Relaxed structures: P3121 GeO2(10-11) on I-43d Bi4Ge3O12(100)

3 cells of GeO2(10-11) on 1 of Bi4Ge3O12(100), with [01-1-1] along [001]; the film is strained by +4.5% and +0.1% in the plane and −0.9% along its normal. The learned potential PET-MAD placed the film on the substrate, for up to three pairs of terminations. DFT then relaxed up to 6 Å on each side of the interface, with the rest of the substrate held and the rest of the film rigid, and the same atoms of each slab alone.

The interface (28 Bi, 75 Ge and 192 O atoms), relaxed in r2SCAN+rVV10:
295
Lattice="10.468 0 0 0 10.468 0 0 0 53.76" pbc="T T F"
O 9.669 2.538 6.722
Ge 9.348 2.388 8.312
O 3.256 8.94 8.868
O 8.295 1.269 9.107
O 1.528 1.192 9.308
Bi 9.123 9.409 9.348
Bi 6.042 0.765 9.363
O 10.043 3.359 9.614
O 5.936 2.961 9.69
Ge 2.521 10.261 9.743
O 7.115 9.294 9.782
O 9.264 7.376 9.998
O 4.109 5.184 10.077
Bi 1.587 3.169 10.285
O 1.283 5.752 10.341
Bi 3.125 7.117 10.354
O 3.936 0.549 10.56
O 1.407 9.272 10.707
Ge 5.176 4.006 10.823
Ge 10.341 6.527 11.045
O 9.271 10.016 11.39
O 6.51 0.928 11.478
O 6.502 4.785 11.745
Bi 8.541 3.481 11.845
O 9.123 5.561 11.885
Bi 7.015 6.954 11.855
O 4.261 3.139 12.105
O 0.398 3.256 12.197
O 4.772 7.237 12.198
Ge 7.817 0.037 12.257
O 0.577 7.413 12.414
Bi 4.319 0.967 12.649
O 2.165 1.359 12.724
Bi 0.817 9.573 12.736
O 2.978 9.214 12.979
O 7.204 9.113 13.135
O 8.497 1.341 13.226
Ge 1.306 2.617 13.585
Ge 3.906 7.881 13.596
O 8.594 3.926 13.984
O 7.108 6.542 13.984
O 2.214 3.925 14.324
O 3.02 6.543 14.324
Bi 4.357 4.357 14.458
Bi 0.877 6.111 14.458
O 0.403 1.874 14.889
O 4.491 2.214 14.89
Ge 7.851 5.234 14.89
O 0.743 8.254 14.89
O 4.831 8.594 14.889
Bi 8.728 1.74 15.321
Bi 6.974 8.728 15.321
O 6.542 0.403 15.455
O 9.16 10.065 15.455
O 6.543 4.491 15.795
O 9.159 5.976 15.795
Ge 5.234 1.308 16.198
Ge 0 9.159 16.198
O 3.925 4.491 16.601
O 1.309 5.976 16.601
O 3.926 0.403 16.941
O 1.308 10.065 16.941
Bi 1.74 1.74 17.075
Bi 3.494 8.728 17.075
O 10.065 1.874 17.507
O 5.976 2.214 17.506
Ge 2.617 5.234 17.506
O 9.725 8.254 17.506
O 5.637 8.594 17.507
Bi 6.111 4.357 17.938
Bi 9.591 6.111 17.938
O 8.254 3.925 18.072
O 7.448 6.543 18.072
O 1.874 3.926 18.412
O 3.36 6.542 18.412
Ge 9.159 2.617 18.815
Ge 6.543 7.851 18.815
O 1.874 1.308 19.218
O 3.36 9.16 19.218
O 8.254 1.309 19.558
O 7.448 9.159 19.558
Bi 6.111 0.877 19.692
Bi 9.591 9.591 19.692
Ge 2.617 0 20.123
O 5.976 3.02 20.124
O 10.065 3.36 20.123
O 5.637 7.108 20.123
O 9.725 7.448 20.124
Bi 1.74 3.494 20.555
Bi 3.494 6.974 20.555
O 3.926 4.831 20.689
O 1.308 5.637 20.689
O 3.908 0.774 21.038
O 1.282 9.73 20.966
Ge 5.229 3.925 21.435
Ge 10.443 6.52 21.449
O 9.164 9.749 21.769
O 6.492 0.671 21.866
O 6.562 4.856 22.038
Bi 8.691 3.468 22.198
O 9.138 5.61 22.179
Bi 6.945 6.951 22.35
O 0.349 3.4 22.727
O 4.805 7.13 22.723
Ge 7.881 10.46 22.716
O 4.571 3.059 22.825
O 0.582 7.425 22.88
O 2.965 9.117 22.999
Bi 4.407 0.892 23.141
Bi 0.924 9.875 23.105
O 2.219 1.403 23.323
O 8.759 1.295 23.493
O 7.323 9.061 23.612
Ge 3.945 8.024 23.973
Ge 1.235 2.698 24.08
O 8.138 3.793 24.289
O 6.785 6.381 24.5
O 2.175 4.115 24.614
Bi 0.809 6.609 24.947
O 3.216 6.662 24.871
Bi 4.156 4.697 24.966
O 4.715 9.123 25.043
Ge 7.873 5.255 25.246
O 6.599 0.809 25.264
O 0.343 1.907 25.308
O 1.192 8.873 25.257
Bi 8.51 1.845 25.572
O 9.402 5.861 25.729
Bi 6.761 9.214 25.686
O 9.119 10.149 25.918
Ge 0.157 9.583 26.481
O 6.955 4.414 26.57
O 3.781 4.199 27.057
O 10.341 8.001 27.245
O 0.977 0.164 27.654
O 7.096 7.235 27.67
O 0.335 2.994 28.297
Ge 7.153 4.162 28.269
O 3.712 6.671 28.266
O 7.324 10.027 28.4
O 7.502 2.412 28.489
Ge 4.128 4.968 28.539
Ge 0.783 1.391 28.841
O 0.623 5.824 28.813
Ge 0.052 7.486 28.883
Ge 7.5 8.276 28.902
O 3.929 9.374 28.872
O 8.563 4.857 29.019
Ge 6.832 0.998 29.237
Ge 10.217 4.369 29.216
O 5.75 4.672 29.178
O 5.102 1.385 29.3
Ge 3.139 7.87 29.344
O 1.472 8.319 29.51
Ge 3.753 0.406 29.683
O 2.361 1.416 29.666
O 9.101 8.052 29.734
O 3.147 4.513 29.96
O 10.111 0.992 30.125
O 6.447 8.253 30.344
O 7.227 0.682 30.915
O 0.035 4.021 30.918
O 3.662 7.506 30.987
Ge 3.557 4.319 31.636
O 3.687 10.369 31.582
O 7.211 3.392 31.676
O 0.193 6.807 31.68
Ge 0.007 0.784 31.823
Ge 7.032 7.867 31.922
O 4 2.634 31.992
O 7.502 6.192 32.131
O 0.539 9.61 32.105
Ge 7.531 1.762 32.23
Ge 0.505 5.142 32.163
Ge 4.062 8.617 32.232
O 4.934 5.193 32.261
O 1.385 1.711 32.398
O 8.421 8.75 32.482
Ge 3.049 1.333 32.612
Ge 6.602 4.767 32.565
O 2.188 4.871 32.593
Ge 10.078 8.204 32.568
O 9.174 1.46 32.772
O 5.663 8.471 32.888
O 6.459 1.31 33.535
O 9.948 4.799 33.535
O 2.97 8.289 33.535
O 3.39 0.86 34.25
O 6.879 4.349 34.25
O 10.368 7.839 34.25
O 0.076 0.055 35.039
O 3.566 3.544 35.039
O 7.055 7.034 35.039
Ge 6.899 1.012 35.206
Ge 10.388 4.501 35.206
Ge 3.409 7.991 35.206
O 0.425 2.835 35.447
O 3.914 6.324 35.447
O 7.403 9.814 35.447
Ge 3.859 1.893 35.576
Ge 7.348 5.383 35.576
Ge 0.37 8.872 35.576
O 8.303 1.942 35.68
O 1.324 5.431 35.68
O 4.814 8.92 35.68
Ge 9.963 1.44 35.942
Ge 2.984 4.929 35.942
Ge 6.473 8.419 35.942
O 5.508 1.576 36.114
O 8.997 5.065 36.114
O 2.019 8.555 36.114
O 2.813 1.466 36.908
O 6.303 4.955 36.908
O 9.792 8.445 36.908
O 10.212 1.016 37.624
O 3.233 4.506 37.624
O 6.723 7.995 37.624
O 6.899 0.211 38.413
O 10.388 3.701 38.413
O 3.409 7.19 38.413
Ge 3.253 1.168 38.58
Ge 6.742 4.657 38.58
Ge 10.232 8.147 38.58
O 7.247 2.991 38.821
O 0.269 6.481 38.821
O 3.758 9.97 38.821
Ge 0.213 2.05 38.949
Ge 3.703 5.539 38.949
Ge 7.192 9.028 38.949
O 4.657 2.098 39.054
O 8.147 5.587 39.054
O 1.168 9.077 39.054
Ge 6.317 1.596 39.316
Ge 9.807 5.085 39.316
Ge 2.828 8.575 39.316
O 1.863 1.732 39.488
O 5.352 5.221 39.488
O 8.841 8.711 39.488
O 9.636 1.622 40.282
O 2.657 5.112 40.282
O 6.146 8.601 40.282
O 6.567 1.172 40.998
O 10.056 4.662 40.998
O 3.077 8.151 40.998
O 3.253 0.367 41.786
O 6.743 3.857 41.786
O 10.232 7.346 41.786
Ge 10.063 1.242 41.922
Ge 3.085 4.731 41.922
Ge 6.574 8.22 41.922
O 3.478 3.059 42.056
O 6.967 6.548 42.056
O 10.457 10.038 42.056
Ge 6.902 2.218 42.333
Ge 10.392 5.707 42.333
Ge 3.413 9.197 42.333
O 0.939 2.167 42.506
O 4.428 5.656 42.506
O 7.918 9.145 42.506
Ge 2.63 1.703 42.761
Ge 6.119 5.192 42.761
Ge 9.608 8.681 42.761
O 8.625 1.827 42.954
O 1.646 5.316 42.954
O 5.135 8.806 42.954
O 5.759 1.839 43.554
O 9.248 5.329 43.554
O 2.27 8.818 43.554
O 2.947 1.235 44.385
O 6.436 4.725 44.385
O 9.925 8.214 44.385
O 10.04 0.418 44.825
O 3.062 3.908 44.825
O 6.551 7.397 44.825
Ge 9.083 1.825 44.915
Ge 2.104 5.314 44.915
Ge 5.593 8.803 44.915
O 10.011 3.243 45.168
O 3.033 6.732 45.168
O 6.522 10.221 45.168
Ge 6.033 1.441 45.255
Ge 9.522 4.931 45.255
Ge 2.543 8.42 45.255
O 7.581 2.137 45.7
O 0.602 5.627 45.7
O 4.091 9.116 45.7
Ge 3.062 2.34 45.817
Ge 6.552 5.829 45.817
Ge 10.041 9.319 45.817
O 4.778 2.038 46.242
O 8.268 5.527 46.242
O 1.289 9.017 46.242
O 1.905 2.308 46.989
O 5.395 5.798 46.989
O 8.884 9.287 46.989

The strained slab of P3121 GeO2(10-11) alone (54 Ge and 108 O atoms), relaxed in r2SCAN+rVV10:
162
Lattice="10.468 0 0 0 10.468 0 0 0 33.6" pbc="T T F"
O 7.943 7.046 7.176
O 2.173 0.844 7.354
O 0.244 3.206 7.794
O 2.868 3.4 7.777
O 7.481 9.919 7.84
O 3.631 6.323 7.961
O 5.101 1.183 8.103
Ge 7.75 8.214 8.31
O 4.053 9.232 8.334
Ge 3.538 0.448 8.402
Ge 1.556 2.135 8.438
O 0.348 5.907 8.428
O 7.535 2.24 8.486
Ge 3.697 4.66 8.57
Ge 6.671 0.703 8.664
Ge 10.043 4.391 8.836
Ge 3.285 7.769 8.88
O 1.602 8.295 8.906
O 5.433 4.422 9.001
O 8.334 4.779 8.961
Ge 6.986 3.724 9.159
Ge 0.176 7.407 9.242
O 9.26 8.383 9.395
O 0.183 1.318 9.456
O 2.814 1.468 9.705
O 6.581 8.073 9.696
O 2.865 4.772 10.114
O 6.704 0.517 10.441
O 0.092 4.077 10.514
O 3.712 7.492 10.551
Ge 0.172 0.922 11.121
O 7.01 3.346 11.084
O 0.214 6.896 11.162
Ge 7.02 7.803 11.338
O 3.84 10.297 11.286
O 0.485 9.669 11.501
Ge 7.403 1.55 11.631
O 7.522 6.106 11.559
Ge 3.499 4.346 11.667
O 4.077 2.716 11.842
Ge 0.561 5.16 11.772
Ge 4.083 8.65 11.791
O 9.108 1.429 11.905
O 4.91 5.3 12.032
O 8.349 8.696 12.049
Ge 3.118 1.246 12.053
O 1.418 1.701 12.077
Ge 10.039 8.357 12.149
Ge 6.558 4.798 12.151
O 5.703 8.327 12.367
O 2.111 4.96 12.561
O 6.456 1.303 13.07
O 9.946 4.792 13.07
O 2.967 8.282 13.07
O 3.387 0.853 13.785
O 6.877 4.342 13.785
O 10.366 7.832 13.785
O 0.074 0.048 14.574
O 3.563 3.537 14.574
O 7.053 7.027 14.574
Ge 6.896 1.005 14.741
Ge 10.386 4.494 14.741
Ge 3.407 7.984 14.741
O 0.422 2.828 14.983
O 3.912 6.317 14.983
O 7.401 9.807 14.983
Ge 3.857 1.886 15.111
Ge 7.346 5.376 15.111
Ge 0.367 8.865 15.111
O 8.3 1.935 15.215
O 1.322 5.424 15.215
O 4.811 8.913 15.215
Ge 9.96 1.433 15.477
Ge 2.982 4.922 15.477
Ge 6.471 8.412 15.477
O 5.506 1.569 15.65
O 8.995 5.058 15.65
O 2.016 8.547 15.65
O 2.811 1.459 16.444
O 6.3 4.948 16.444
O 9.789 8.438 16.444
O 10.21 1.009 17.159
O 3.231 4.499 17.159
O 6.72 7.988 17.159
O 6.896 0.204 17.948
O 10.386 3.693 17.948
O 3.407 7.183 17.948
Ge 3.251 1.161 18.115
Ge 6.74 4.65 18.115
Ge 10.229 8.14 18.115
O 7.245 2.984 18.356
O 0.266 6.474 18.356
O 3.755 9.963 18.356
Ge 0.211 2.042 18.485
Ge 3.7 5.532 18.485
Ge 7.19 9.021 18.485
O 4.655 2.091 18.589
O 8.144 5.58 18.589
O 1.165 9.07 18.589
Ge 6.315 1.589 18.851
Ge 9.804 5.079 18.851
Ge 2.825 8.568 18.851
O 1.86 1.725 19.023
O 5.349 5.214 19.023
O 8.839 8.704 19.023
O 9.633 1.615 19.817
O 2.655 5.105 19.817
O 6.144 8.594 19.817
O 6.564 1.165 20.533
O 10.053 4.655 20.533
O 3.075 8.144 20.533
O 3.251 0.36 21.322
O 6.74 3.85 21.322
O 10.229 7.339 21.322
Ge 10.061 1.235 21.457
Ge 3.082 4.724 21.457
Ge 6.572 8.213 21.457
O 3.475 3.052 21.591
O 6.965 6.541 21.591
O 10.454 10.031 21.591
Ge 6.9 2.211 21.868
Ge 10.389 5.7 21.868
Ge 3.411 9.19 21.868
O 0.936 2.16 22.041
O 4.426 5.649 22.041
O 7.915 9.138 22.041
Ge 2.627 1.696 22.297
Ge 6.117 5.185 22.297
Ge 9.606 8.674 22.297
O 8.622 1.82 22.489
O 1.644 5.309 22.489
O 5.133 8.799 22.489
O 5.757 1.832 23.089
O 9.246 5.322 23.089
O 2.267 8.811 23.089
O 2.944 1.228 23.92
O 6.433 4.718 23.92
O 9.923 8.207 23.92
O 10.038 0.411 24.36
O 3.059 3.901 24.36
O 6.548 7.39 24.36
Ge 9.08 1.818 24.451
Ge 2.102 5.307 24.451
Ge 5.591 8.796 24.451
O 10.009 3.236 24.704
O 3.03 6.725 24.704
O 6.52 10.214 24.704
Ge 6.03 1.434 24.791
Ge 9.519 4.923 24.791
Ge 2.541 8.413 24.791
O 7.578 2.13 25.235
O 0.599 5.62 25.235
O 4.089 9.109 25.235
Ge 3.06 2.333 25.352
Ge 6.549 5.822 25.352
Ge 10.039 9.312 25.352
O 4.776 2.031 25.777
O 8.265 5.52 25.777
O 1.286 9.01 25.777
O 1.903 2.301 26.524
O 5.392 5.791 26.524
O 8.881 9.28 26.524
